Relaxed structures from a DFT study of Co(CH3C(O)CHC(CH2)O)(acac) adsorbed on Co(0001)

They can include metastable forms and reference structures, such as a clean host or a free molecule. Learned potentials proposed many of the starting structures, and made any amorphous part.

A slab (C10Co101H13O4, net moment 163.9 μB), relaxed in rev-vdW-DF2 with the first 50 atoms held:
128
Lattice="12.3913 0 0 -6.1956 10.7311 0 0 0 22.5" pbc="T T F"
Co 0 1.431 6
Co 2.478 1.431 6
Co 4.956 1.431 6
Co 7.435 1.431 6
Co 9.913 1.431 6
Co -1.239 3.577 6
Co 1.239 3.577 6
Co 3.717 3.577 6
Co 6.196 3.577 6
Co 8.674 3.577 6
Co -2.478 5.723 6
Co 0 5.723 6
Co 2.478 5.723 6
Co 4.957 5.723 6
Co 7.435 5.723 6
Co -3.717 7.87 6
Co -1.239 7.87 6
Co 1.239 7.87 6
Co 3.717 7.87 6
Co 6.196 7.87 6
Co -4.957 10.016 6
Co -2.478 10.016 6
Co 0 10.016 6
Co 2.478 10.016 6
Co 4.957 10.016 6
Co 1.239 0.715 8.001
Co 3.717 0.715 8.001
Co 6.196 0.715 8.001
Co 8.674 0.715 8.001
Co 11.152 0.715 8.001
Co 0 2.862 8.001
Co 2.478 2.862 8.001
Co 4.957 2.862 8.001
Co 7.435 2.862 8.001
Co 9.913 2.862 8.001
Co -1.239 5.008 8.001
Co 1.239 5.008 8.001
Co 3.717 5.008 8.001
Co 6.196 5.008 8.001
Co 8.674 5.008 8.001
Co -2.478 7.154 8.001
Co 0 7.154 8.001
Co 2.478 7.154 8.001
Co 4.957 7.154 8.001
Co 7.435 7.154 8.001
Co -3.717 9.3 8.001
Co -1.239 9.3 8.001
Co 1.239 9.3 8.001
Co 3.717 9.3 8.001
Co 6.196 9.3 8.001
Co 2.474 1.429 10.042
Co 4.956 1.421 10.049
Co 9.939 1.445 10.015
Co 7.409 1.458 10.014
Co -1.24 3.6 10.045
Co 1.242 3.574 10.031
Co 3.716 3.574 10.033
Co 6.2 3.575 10.049
Co -0.014 5.717 10.044
Co 2.473 5.724 10.039
Co 4.95 5.718 10.025
Co 7.45 5.714 10.047
Co -3.718 7.87 10.026
Co -1.239 7.868 10.024
Co 1.234 7.881 10.047
Co 3.718 7.877 10.036
Co 6.193 7.866 10.019
Co -4.96 10.016 10.038
Co -2.475 10.016 10.038
Co 2.477 9.991 10.011
Co -0.015 1.417 10.057
Co 8.666 3.584 10.097
Co -2.487 5.7 10.074
Co 0.022 10.01 10.07
Co 4.938 10.015 10.075
Co 8.651 0.739 11.811
Co 0.047 2.843 11.95
Co 6.166 5.029 11.947
Co 4.962 7.145 11.943
Co 1.243 0.703 11.984
Co 3.708 0.708 11.989
Co 6.175 0.708 12.007
Co 9.977 2.842 11.981
Co 2.484 2.856 11.978
Co 4.925 2.861 11.966
Co 1.245 5.01 11.972
Co 3.711 5.003 11.972
Co 2.477 7.133 11.964
Co -2.482 7.199 11.952
Co -0.001 7.171 11.955
Co 7.432 7.185 11.952
Co -3.713 9.307 11.98
Co -1.24 9.302 11.969
Co 6.214 9.284 11.96
Co 11.143 0.673 12.076
Co 7.397 2.852 12.07
Co -1.19 5.05 12.075
Co 8.647 5.074 12.1
Co 1.268 9.313 12.107
Co 3.708 9.267 12.071
Co 8.857 1.658 14.004
O 10.267 2.921 13.982
C -2.188 4.267 14.035
C 2.589 9.167 13.953
C 3.909 9.791 14.04
O 10.259 0.413 14.06
C -0.944 4.979 14.112
O 7.505 2.971 14.164
C 8.933 4.936 14.22
C 1.338 9.873 14.205
O 7.483 0.462 14.332
C 7.694 4.275 14.34
H 2.577 8.126 14.301
H -0.087 4.385 14.446
H 5.576 4.695 14.477
H -0.994 5.982 14.547
H -3.416 5.963 14.592
H 5.97 9.433 14.596
H 4.905 8.002 14.754
H 0.25 8.088 14.784
H -0.721 9.594 14.792
C 4.959 9.093 14.875
C 6.522 4.971 14.972
H 6.639 6.062 14.954
C 0.269 9.164 15.006
H 4.797 9.348 15.939
H 6.453 4.628 16.02
H 0.48 9.307 16.081

A slab (C10Co101H13O4, net moment 163.9 μB), relaxed in rev-vdW-DF2 with the first 50 atoms held:
128
Lattice="12.3913 0 0 -6.1956 10.7311 0 0 0 22.5" pbc="T T F"
Co 0 1.431 6
Co 2.478 1.431 6
Co 4.956 1.431 6
Co 7.435 1.431 6
Co 9.913 1.431 6
Co -1.239 3.577 6
Co 1.239 3.577 6
Co 3.717 3.577 6
Co 6.196 3.577 6
Co 8.674 3.577 6
Co -2.478 5.723 6
Co 0 5.723 6
Co 2.478 5.723 6
Co 4.957 5.723 6
Co 7.435 5.723 6
Co -3.717 7.87 6
Co -1.239 7.87 6
Co 1.239 7.87 6
Co 3.717 7.87 6
Co 6.196 7.87 6
Co -4.957 10.016 6
Co -2.478 10.016 6
Co 0 10.016 6
Co 2.478 10.016 6
Co 4.957 10.016 6
Co 1.239 0.715 8.001
Co 3.717 0.715 8.001
Co 6.196 0.715 8.001
Co 8.674 0.715 8.001
Co 11.152 0.715 8.001
Co 0 2.862 8.001
Co 2.478 2.862 8.001
Co 4.957 2.862 8.001
Co 7.435 2.862 8.001
Co 9.913 2.862 8.001
Co -1.239 5.008 8.001
Co 1.239 5.008 8.001
Co 3.717 5.008 8.001
Co 6.196 5.008 8.001
Co 8.674 5.008 8.001
Co -2.478 7.154 8.001
Co 0 7.154 8.001
Co 2.478 7.154 8.001
Co 4.957 7.154 8.001
Co 7.435 7.154 8.001
Co -3.717 9.3 8.001
Co -1.239 9.3 8.001
Co 1.239 9.3 8.001
Co 3.717 9.3 8.001
Co 6.196 9.3 8.001
Co -0.005 1.443 10.048
Co 2.479 1.439 10.036
Co 4.954 1.427 10.019
Co 7.435 1.432 10.026
Co 9.913 1.43 10.024
Co 1.238 3.553 10.012
Co 6.193 3.577 10.037
Co 8.677 3.577 10.038
Co -2.479 5.714 10.048
Co 2.504 5.737 10.015
Co 7.43 5.722 10.042
Co -0.025 5.751 10.014
Co -3.719 7.867 10.034
Co -1.235 7.867 10.049
Co 3.717 7.893 10.044
Co 6.199 7.867 10.031
Co -4.962 10.017 10.039
Co -2.485 10.011 10.025
Co 0.015 10.007 10.046
Co 4.943 10.01 10.044
Co -1.217 3.572 10.069
Co 3.699 3.577 10.075
Co 4.942 5.71 10.057
Co 1.231 7.876 10.097
Co 2.47 9.993 10.074
Co 1.216 5.032 11.812
Co 3.724 0.707 11.943
Co 5.004 7.136 11.95
Co -1.268 9.322 11.947
Co 1.238 0.694 11.964
Co 6.194 0.747 11.951
Co 11.152 0.733 11.955
Co 8.67 0.761 11.951
Co 4.975 2.846 11.96
Co 7.439 2.869 11.98
Co 9.913 2.864 11.969
Co -1.261 5.001 12.004
Co 6.2 4.996 11.984
Co 8.664 5.001 11.988
Co 2.543 7.135 11.98
Co 7.441 7.149 11.978
Co -2.509 7.153 11.967
Co -3.723 9.296 11.972
Co 6.202 9.303 11.972
Co 2.469 2.829 12.072
Co 0.03 2.875 12.107
Co 3.709 4.966 12.076
Co -0.037 7.144 12.072
Co 3.767 9.344 12.074
Co 1.213 9.367 12.1
C 1.358 2.729 13.954
C 2.678 3.354 14.04
Co 1.427 5.951 14.006
O 2.836 7.216 13.98
C 2.771 8.562 14.034
O 2.831 4.708 14.06
C 4.014 9.275 14.112
C 0.109 3.435 14.215
O 0.074 7.263 14.167
C 1.5 9.23 14.219
H 1.347 1.688 14.302
O 0.058 4.754 14.344
C 0.262 8.567 14.34
H 4.872 8.683 14.445
H -1.857 8.978 14.488
H 3.963 10.279 14.544
H 4.739 3 14.596
H 1.541 10.257 14.591
H 3.677 1.566 14.752
H 11.412 1.648 14.788
H 10.443 3.156 14.805
C 3.729 2.657 14.875
H -0.798 10.356 14.944
C -0.96 2.723 15.015
C -0.909 9.264 14.973
H 3.567 2.91 15.939
H -0.967 8.932 16.026
H -0.745 2.862 16.09

A slab (C10Co101H13O4, net moment 164 μB), relaxed in rev-vdW-DF2 with the first 50 atoms held:
128
Lattice="12.3913 0 0 -6.1956 10.7311 0 0 0 22.5" pbc="T T F"
Co 0 1.431 6
Co 2.478 1.431 6
Co 4.956 1.431 6
Co 7.435 1.431 6
Co 9.913 1.431 6
Co -1.239 3.577 6
Co 1.239 3.577 6
Co 3.717 3.577 6
Co 6.196 3.577 6
Co 8.674 3.577 6
Co -2.478 5.723 6
Co 0 5.723 6
Co 2.478 5.723 6
Co 4.957 5.723 6
Co 7.435 5.723 6
Co -3.717 7.87 6
Co -1.239 7.87 6
Co 1.239 7.87 6
Co 3.717 7.87 6
Co 6.196 7.87 6
Co -4.957 10.016 6
Co -2.478 10.016 6
Co 0 10.016 6
Co 2.478 10.016 6
Co 4.957 10.016 6
Co 1.239 0.715 8.001
Co 3.717 0.715 8.001
Co 6.196 0.715 8.001
Co 8.674 0.715 8.001
Co 11.152 0.715 8.001
Co 0 2.862 8.001
Co 2.478 2.862 8.001
Co 4.957 2.862 8.001
Co 7.435 2.862 8.001
Co 9.913 2.862 8.001
Co -1.239 5.008 8.001
Co 1.239 5.008 8.001
Co 3.717 5.008 8.001
Co 6.196 5.008 8.001
Co 8.674 5.008 8.001
Co -2.478 7.154 8.001
Co 0 7.154 8.001
Co 2.478 7.154 8.001
Co 4.957 7.154 8.001
Co 7.435 7.154 8.001
Co -3.717 9.3 8.001
Co -1.239 9.3 8.001
Co 1.239 9.3 8.001
Co 3.717 9.3 8.001
Co 6.196 9.3 8.001
Co -0.015 1.425 10.047
Co 2.482 1.425 10.029
Co 4.958 1.425 10.038
Co 7.446 1.42 10.039
Co -1.234 3.58 10.03
Co 1.246 3.574 10.027
Co 3.72 3.571 10.019
Co 6.198 3.584 10.04
Co 8.672 3.576 10.019
Co -2.481 5.726 10.038
Co 0.004 5.725 10.037
Co 4.966 5.695 10.036
Co -1.246 7.868 10.041
Co 1.242 7.862 10.049
Co 3.694 7.894 10.022
Co 6.207 7.861 10.031
Co -4.953 10.014 10.021
Co -2.48 10.009 10.038
Co -0.006 10.011 10.034
Co 9.917 1.411 10.072
Co 2.497 5.722 10.069
Co 7.416 5.731 10.086
Co -3.739 7.856 10.067
Co 2.478 10.037 10.056
Co 4.951 10.032 10.063
Co 1.257 0.724 11.947
Co 7.442 2.857 11.944
Co 9.926 2.902 11.943
Co 4.887 7.166 11.874
Co 3.715 0.71 11.979
Co 6.183 0.713 11.968
Co 4.957 2.834 11.96
Co 0.016 2.89 11.963
Co 2.475 2.854 11.961
Co -1.231 5.019 11.979
Co 1.227 5 11.97
Co 3.716 4.952 12.044
Co 8.694 5.004 11.962
Co -0.009 7.146 11.985
Co 2.451 7.143 12.043
Co -2.485 7.155 11.986
Co -3.71 9.308 11.972
Co -1.251 9.293 11.983
Co 1.203 9.295 11.957
Co 3.695 9.323 11.996
Co 6.213 9.296 11.951
Co 8.642 0.759 12.073
Co 11.198 0.768 12.099
Co 6.211 4.965 12.102
Co 7.403 7.154 12.114
O 3.885 6.925 13.691
C 5.274 4.966 14.026
C 3.946 5.559 13.957
Co 5.22 8.26 14.037
C 9.943 0.004 14.093
C 8.663 0.675 14.11
C 6.533 5.66 14.099
O 6.664 7.018 14.087
O 3.724 9.395 14.066
C 11.184 0.714 14.286
H 7.84 0.053 14.481
H 8.677 1.681 14.544
H 11.094 1.772 14.547
H 5.287 3.958 14.455
H 8.642 5.346 14.51
C -0.013 0.074 14.723
H 1.915 5.481 14.689
O 6.401 9.539 14.69
H 7.609 3.909 14.797
C 7.658 5.004 14.871
H 2.063 0.557 14.971
H 2.88 4.014 15.021
C 2.913 5.112 14.966
H 0.959 1.964 15.135
C 1.084 0.893 15.344
H 7.573 5.299 15.932
H 3.172 5.513 15.964
H 1.069 0.733 16.435

A slab (C10Co101H13O4, net moment 164 μB), relaxed in rev-vdW-DF2 with the first 50 atoms held:
128
Lattice="12.3913 0 0 -6.1956 10.7311 0 0 0 22.5" pbc="T T F"
Co 0 1.431 6
Co 2.478 1.431 6
Co 4.956 1.431 6
Co 7.435 1.431 6
Co 9.913 1.431 6
Co -1.239 3.577 6
Co 1.239 3.577 6
Co 3.717 3.577 6
Co 6.196 3.577 6
Co 8.674 3.577 6
Co -2.478 5.723 6
Co 0 5.723 6
Co 2.478 5.723 6
Co 4.957 5.723 6
Co 7.435 5.723 6
Co -3.717 7.87 6
Co -1.239 7.87 6
Co 1.239 7.87 6
Co 3.717 7.87 6
Co 6.196 7.87 6
Co -4.957 10.016 6
Co -2.478 10.016 6
Co 0 10.016 6
Co 2.478 10.016 6
Co 4.957 10.016 6
Co 1.239 0.715 8.001
Co 3.717 0.715 8.001
Co 6.196 0.715 8.001
Co 8.674 0.715 8.001
Co 11.152 0.715 8.001
Co 0 2.862 8.001
Co 2.478 2.862 8.001
Co 4.957 2.862 8.001
Co 7.435 2.862 8.001
Co 9.913 2.862 8.001
Co -1.239 5.008 8.001
Co 1.239 5.008 8.001
Co 3.717 5.008 8.001
Co 6.196 5.008 8.001
Co 8.674 5.008 8.001
Co -2.478 7.154 8.001
Co 0 7.154 8.001
Co 2.478 7.154 8.001
Co 4.957 7.154 8.001
Co 7.435 7.154 8.001
Co -3.717 9.3 8.001
Co -1.239 9.3 8.001
Co 1.239 9.3 8.001
Co 3.717 9.3 8.001
Co 6.196 9.3 8.001
Co -0.006 1.435 10.04
Co 2.475 1.43 10.027
Co 4.96 1.443 10.043
Co 9.913 1.427 10.034
Co 6.183 3.542 10.025
Co -1.248 3.6 10.048
Co 1.235 3.576 10.031
Co 3.722 3.582 10.025
Co -0.011 5.723 10.04
Co 4.914 5.733 10.026
Co 7.468 5.743 10.006
Co -1.248 7.864 10.043
Co 1.248 7.874 10.028
Co -4.961 10.012 10.026
Co -2.471 10.016 10.02
Co 0.012 10.017 10.028
Co 2.484 10.014 10.039
Co 4.958 10.011 10.039
Co 7.442 1.439 10.053
Co 8.655 3.574 10.055
Co -2.464 5.739 10.094
Co 2.486 5.719 10.051
Co 6.195 7.848 10.085
Co -3.708 7.857 10.082
Co 3.733 7.867 10.058
Co 6.218 5.026 11.791
Co 3.711 0.721 11.95
Co 9.918 2.807 11.947
Co 0.036 7.179 11.943
Co -3.708 9.359 11.95
Co 1.23 0.724 11.969
Co 6.191 0.704 11.961
Co 8.671 0.703 11.981
Co 11.153 0.702 11.981
Co -0.005 2.849 11.974
Co 2.46 2.848 11.956
Co 1.246 5.008 11.953
Co 8.706 4.954 11.997
Co 2.477 7.157 11.964
Co -1.214 9.335 11.95
Co 1.252 9.306 11.981
Co 3.724 9.293 11.987
Co 6.186 9.327 11.97
Co 4.926 2.847 12.071
Co 7.405 2.856 12.073
Co -1.181 4.987 12.074
Co 3.703 4.988 12.087
Co 4.968 7.136 12.097
Co -2.416 7.236 12.112
Co 7.451 7.206 12.062
C 4.286 3.88 13.944
C 5.477 3.041 14.028
O 6.733 3.575 14.033
O 8.924 4.753 14.006
C 4.243 5.334 14.04
C -2.313 5.449 14.047
Co 7.148 5.405 13.957
O 5.381 6.086 14.038
C -1.095 4.698 14.117
O 7.646 7.206 14.134
C -2.331 6.888 14.215
H 3.389 3.392 14.344
C -3.502 7.668 14.299
H -1.203 3.66 14.445
H -4.153 9.73 14.443
H -0.232 5.219 14.542
H 6.191 1.088 14.626
H -1.412 7.345 14.589
H 3.01 6.998 14.664
H 4.42 1.306 14.788
H 2.224 5.398 14.832
C 5.395 1.802 14.895
C 3.174 5.941 14.925
C -3.456 9.031 14.934
H -2.443 9.454 14.916
H 5.541 2.093 15.951
H 3.512 5.898 15.977
H -3.789 8.923 15.982
